Relaxed crystal structures

KAuF4 (I4/mcm), relaxed in r2SCAN+rVV10:
{"group": "I4/mcm", "cell": {"a": 5.896, "c": 11.369}, "sites": [["K", "4a", 0, 0, 0.25], ["Au", "4d", 0, 0.5, 0], ["F", "16l", 0.1654, 0.6654, 0.1189]]}

KAgF4 (I4/mcm), relaxed in r2SCAN+rVV10:
{"group": "I4/mcm", "cell": {"a": 5.729, "c": 11.629}, "sites": [["K", "4a", 0, 0, 0.25], ["Ag", "4d", 0, 0.5, 0], ["F", "16l", 0.1708, 0.6708, 0.1144]]}

KAuF6 (R-3), relaxed in r2SCAN+rVV10:
{"group": "R-3", "cell": {"a": 7.338, "c": 7.156}, "sites": [["K", "3b", 0, 0, 0.5], ["Au", "3a", 0, 0, 0], ["F", "18f", 0.0566, 0.2299, 0.161]]}

KAuF2 (I4/mcm), relaxed in r2SCAN+rVV10:
{"group": "I4/mcm", "cell": {"a": 6.673, "c": 6.262}, "sites": [["K", "4a", 0, 0, 0.25], ["Au", "4d", 0, 0.5, 0], ["F", "8h", 0.2127, 0.7127, 0]]}

RbKF6 (I422), relaxed in r2SCAN+rVV10:
{"group": "I422", "cell": {"a": 6.07, "c": 7.063}, "sites": [["K", "2a", 0, 0, 0], ["Rb", "2b", 0, 0, 0.5], ["F", "4d", 0, 0.5, 0.25], ["F", "8j", 0.1991, 0.6991, 0.25]]}

KF3 (Pnnm), relaxed in r2SCAN+rVV10:
{"group": "Pnnm", "cell": {"a": 4.258, "b": 7.251, "c": 4.195}, "sites": [["K", "2a", 0, 0, 0], ["F", "2c", 0, 0.5, 0], ["F", "4g", 0.2721, 0.3253, 0]]}

K2F3 (I4/mmm), relaxed in r2SCAN+rVV10:
{"group": "I4/mmm", "cell": {"a": 3.673, "c": 26.667}, "sites": [["K", "4e", 0, 0, 0.2024], ["K", "4e", 0, 0, 0.4074], ["F", "4e", 0, 0, 0.0302], ["F", "4e", 0, 0, 0.1077], ["F", "4e", 0, 0, 0.3027]]}

KF3 (P4/mbm), relaxed in r2SCAN+rVV10:
{"group": "P4/mbm", "cell": {"a": 5.975, "c": 3.398}, "sites": [["K", "2a", 0, 0, 0], ["F", "2c", 0, 0.5, 0.5], ["F", "4h", 0.2021, 0.7021, 0.5]]}

KF3 (P4/mbm), relaxed in r2SCAN:
{"group": "P4/mbm", "cell": {"a": 6.021, "c": 3.453}, "sites": [["K", "2a", 0, 0, 0], ["F", "2c", 0, 0.5, 0.5], ["F", "4h", 0.2007, 0.7007, 0.5]]}
